Relaxed structures: Cmcm SrSn(010) on P-3m1 Ni2In3(10-10)

1 cell of SrSn(010) on 1 of Ni2In3(10-10), with [001] along [1-210]; the film is strained by +3.8% and −2.7% in the plane and +0.1% along its normal. The learned potential PET-MAD placed the film on the substrate, for up to three pairs of terminations. DFT then relaxed up to 6 Å on each side of the interface, with the rest of the substrate held and the rest of the film rigid, and the same atoms of each slab alone.

The interface (12 In, 8 Ni, 4 Sn and 4 Sr atoms), relaxed in r2SCAN+rVV10:
28
Lattice="4.3771 0 0 0 5.2639 0 0 0 38.4" pbc="T T F"
In 2.192 4.986 6.788
In 4.375 1.887 7.944
Ni 0.003 4.534 8.067
Ni 2.189 0.733 9.328
In 2.189 3.366 9.383
In 0.001 0.034 10.581
In 2.187 1.847 11.872
Ni 2.19 4.503 11.864
Ni 0 0.744 13.108
In 0 3.402 13.108
In 2.189 0 14.372
In 0 1.862 15.636
Ni 0 4.52 15.636
Ni 2.189 0.73 16.883
In 2.189 3.38 16.935
In 0.001 0.09 18.127
Ni 2.19 4.496 19.385
In 2.19 1.781 19.542
In 0.001 3.442 20.417
Ni 0.001 0.777 20.679
Sr 2.191 4.673 22.532
Sn 0.002 1.946 23.089
Sn 2.191 1.942 25.039
Sr 0.003 4.561 25.725
Sr 2.192 1.949 28.43
Sn 0.005 4.58 29.145
Sn 2.193 4.584 31.131
Sr 0.006 1.954 31.611

The strained slab of Cmcm SrSn(010) alone (4 Sn and 4 Sr atoms), relaxed in r2SCAN+rVV10:
8
Lattice="4.3771 0 0 0 5.2639 0 0 0 22.4" pbc="T T F"
Sr 2.198 4.599 6.673
Sn 0.008 1.965 7.152
Sn 2.196 1.96 9.137
Sr 0.006 4.594 9.859
Sr 2.195 1.96 12.545
Sn 0.008 4.59 13.261
Sn 2.196 4.595 15.246
Sr 0.009 1.965 15.727

The interface (12 In, 8 Ni, 4 Sn and 4 Sr atoms), relaxed in r2SCAN+rVV10:
28
Lattice="4.3771 0 0 0 5.2639 0 0 0 38.4" pbc="T T F"
In 2.188 1.731 6.681
Ni 2.191 4.425 6.925
In 0.001 3.393 7.793
Ni 4.375 0.707 7.911
In 2.189 5.263 9.268
In 4.376 1.867 10.414
Ni 0.002 4.497 10.494
Ni 2.189 0.744 11.735
In 2.189 3.402 11.735
In 0 0 12.998
In 2.189 1.862 14.262
Ni 2.189 4.52 14.262
Ni 4.377 0.747 15.507
In 0 3.409 15.495
In 2.188 5.258 16.783
In 4.376 1.867 18.006
Ni 4.376 4.51 18.034
Ni 2.187 0.779 19.312
In 2.188 3.412 19.288
In 4.375 0.058 20.52
Sr 2.184 1.892 22.433
Sn 4.371 4.381 23.301
Sn 2.182 4.797 25.154
Sr 4.37 2.061 25.828
Sr 2.179 4.681 28.551
Sn 4.37 2.048 29.267
Sn 2.18 2.052 31.252
Sr 4.371 4.686 31.732
